Relaxed surfaces of TiNb5C6 (C2/m)

Miller indices refer to the conventional cell with roughly a = 5.5 Å, b = 9.5 Å, c = 5.5 Å, beta = 109.6°. A slab's termination, or an adsorbate's site, needn't be the most stable one. Unless it was free, the lattice is the bulk crystal's, which may come from another functional.

A (131) slab (30 C, 25 Nb and 5 Ti atoms), relaxed in r2SCAN:
60
Lattice="7.0491 0 0 2.8171 8.4571 0 0 0 23.7446" pbc="T T F"
C 4.921 0.704 7.356
C 0.71 2.118 7.396
C 3.527 3.541 7.382
C 6.325 4.944 7.38
C 2.125 6.335 7.379
C 4.929 7.736 7.381
Nb 2.816 1.412 7.54
Nb 5.634 2.831 7.543
Nb 1.418 4.23 7.544
Ti 4.225 5.637 7.528
Nb 7.031 7.042 7.529
Nb 2.82 8.451 7.54
C 7.058 0.033 9.618
C 2.798 1.419 9.616
C 5.662 2.808 9.63
C 8.445 4.202 9.625
C 4.226 5.637 9.624
C 7.049 7.051 9.639
Nb 4.947 0.697 9.651
Ti 7.745 2.114 9.67
Nb 3.535 3.564 9.654
Nb 6.32 4.943 9.654
Nb 2.135 6.341 9.661
Nb 4.91 7.717 9.66
Nb 7.035 0.005 11.83
C 7.751 2.116 11.837
C 4.915 0.673 11.866
Nb 2.818 1.411 11.882
Nb 5.637 2.819 11.872
C 3.523 3.522 11.907
Nb 8.456 4.227 11.862
C 6.359 4.965 11.878
Nb 4.239 5.633 11.915
C 9.13 6.351 11.868
Ti 7.046 7.048 11.872
C 4.962 7.744 11.877
C 7.048 0.002 14.121
Nb 4.954 0.695 14.091
C 2.829 1.436 14.12
Nb 7.739 2.075 14.091
C 5.613 2.831 14.115
Ti 3.529 3.524 14.075
C 1.427 4.219 14.129
Nb 6.327 4.941 14.094
C 4.216 5.605 14.127
Nb 2.132 6.378 14.085
C 7.043 7.045 14.106
Nb 4.907 7.754 14.084
Ti 0 0.001 16.216
Nb 2.807 1.408 16.201
Nb 5.64 2.807 16.202
Nb 1.409 4.226 16.205
Nb 4.222 5.644 16.205
Nb 7.06 7.053 16.216
C 3.515 3.52 16.348
C 4.949 0.694 16.365
C 7.747 2.097 16.363
C 6.353 4.934 16.389
C 9.162 6.359 16.364
C 4.917 7.761 16.366

A (10-1) slab (30 C, 25 Nb and 5 Ti atoms), relaxed in r2SCAN:
60
Lattice="6.3044 0 0 0 9.4594 0 0 0 23.7515" pbc="T T F"
C 3.146 0 7.348
C 0.006 0 7.416
C 3.161 3.165 7.387
C 6.297 3.164 7.377
C 3.161 6.294 7.387
C 6.297 6.295 7.377
Nb 1.573 1.572 7.541
Nb 4.728 1.585 7.545
Nb 1.578 4.73 7.535
Ti 4.731 4.73 7.532
Nb 1.573 7.888 7.541
Nb 4.728 7.874 7.545
C 1.56 1.562 9.621
C 4.748 1.558 9.634
C 4.731 4.73 9.613
C 1.56 7.898 9.621
C 4.748 7.901 9.634
Nb 3.166 0 9.651
Ti 6.292 0 9.661
Nb 3.17 3.178 9.659
Nb 6.288 3.167 9.663
C 1.576 4.73 9.651
Nb 3.17 6.281 9.659
Nb 6.288 6.292 9.663
C 0.005 0 11.846
C 3.148 0 11.905
Nb 1.576 1.572 11.876
Nb 4.729 1.56 11.876
C 0.023 3.169 11.878
C 3.13 3.169 11.873
Ti 1.576 4.73 11.876
Nb 4.729 4.73 11.876
C 0.023 6.29 11.878
C 3.13 6.29 11.873
Nb 1.576 7.888 11.876
Nb 4.729 7.899 11.876
Ti 3.165 0 14.09
Nb 6.291 0 14.101
C 1.593 1.562 14.13
C 4.71 1.558 14.117
Nb 3.169 3.167 14.089
Nb 6.288 3.178 14.093
C 1.577 4.73 14.101
C 4.727 4.73 14.138
Nb 3.169 6.292 14.089
Nb 6.288 6.281 14.093
C 1.593 7.898 14.13
C 4.71 7.901 14.117
Nb 1.579 1.572 16.211
Nb 4.729 1.585 16.207
Nb 1.575 4.73 16.217
Ti 4.726 4.73 16.22
Nb 1.579 7.888 16.211
Nb 4.729 7.874 16.207
C 3.147 0 16.335
C 0.007 0 16.403
C 3.161 3.164 16.375
C 6.296 3.165 16.364
C 3.161 6.295 16.375
C 6.296 6.294 16.364
